Relaxed structures: amorphous Al57Y33Ti10 oxide

A learned potential made each cell by melting and quenching, and DFT then relaxed it at 0 K.

A cell of the glass, with its volume free (Al21O59Ti4Y13), relaxed in r2SCAN+rVV10:
97
Lattice="10.5309 0 0 0 10.5309 0 0 0 10.5309" pbc="T T T"
O 4.972 4.661 0
Al 7.803 8.867 0.03
Al 1.936 10.258 0.035
Y 0.261 6.78 0.054
O 2.741 3.878 0.182
Al 3.497 7.831 0.401
O 9.333 2.112 0.586
O 4.378 9.37 0.642
O 7.56 5.378 0.789
O 7.618 10.469 0.784
O 10.51 4.777 0.852
O 6.581 7.948 1.099
O 8.996 7.753 1.224
Al 3.771 4.603 1.5
O 3.242 6.437 1.464
O 1.966 0.455 1.644
O 4.321 2.189 1.683
Y 8.797 3.905 1.821
Al 7.562 6.757 1.842
Ti 8.658 0.853 2.106
O 10.174 9.996 2.112
O 0.922 7.344 2.21
Y 5.99 9.592 2.347
O 7.442 2.275 2.447
Al 3.309 1.098 2.581
Al 10.061 8.314 2.56
O 2.371 4.405 2.793
O 5.079 4.542 2.773
Al 2.067 6.197 2.932
Al 0.728 0.515 3.043
O 10.082 1.844 3.178
O 4.593 0.344 3.507
O 7.758 6.367 3.523
O 7.893 10.425 3.463
Y 5.651 2.41 3.592
O 9.475 4.386 3.811
O 2.133 1.434 3.913
O 5.934 8.365 4.093
O 9.719 7.861 4.237
Y 0.954 3.541 4.266
Al 4.452 5.075 4.304
O 3.28 6.402 4.32
O 0.91 5.858 4.457
O 0.547 10.177 4.654
Ti 9.484 5.892 4.755
O 4.177 3.398 5.006
Al 6.694 7.014 4.988
Y 8.475 0.879 5.426
O 5.773 5.523 5.352
O 6.367 1.08 5.476
Al 10.519 8.745 5.505
O 2.939 9.474 5.52
Al 1.789 0.618 5.569
Y 5.151 9.852 5.586
Al 2.179 6.275 5.751
O 0.615 2.06 6.014
O 8.147 6.396 6.029
O 8.274 2.961 6.141
O 2.358 4.621 6.436
O 10.159 4.776 6.362
O 1.099 7.655 6.358
O 3.141 1.232 6.627
O 6.197 8.04 6.585
Ti 3.404 3.138 6.677
O 9.365 9.384 6.664
Al 9.854 2.888 6.969
Y 6.828 4.412 6.963
O 3.426 6.981 7.004
Ti 2.663 8.67 7.07
O 1.299 10.167 7.373
O 9.235 1.19 7.726
O 4.729 3.73 7.751
Y 8.122 7.846 7.765
O 4.299 9.288 7.904
Al 10.344 5.253 8.061
Al 2.197 1.031 8.247
Al 5.302 7.642 8.157
Al 10.145 10.273 8.232
O 2.391 2.769 8.461
O 6.378 6.127 8.462
O 10.023 3.579 8.575
O 9.305 6.418 8.83
Y 3.32 5.267 8.858
O 1.265 5.711 8.919
O 7.07 3.57 9.156
O 6.485 8.793 9.186
O 9.134 9.272 9.34
O 5.859 0.941 9.419
O 0.78 0.653 9.505
Y 7.938 1.617 9.491
O 4.166 7.175 9.472
Al 4.946 9.98 9.514
O 3.277 0.457 9.566
Al 6.553 5.079 9.929
Y 4.473 2.53 9.961
Y 0.776 3.092 10.265
O 1.894 8.52 10.377
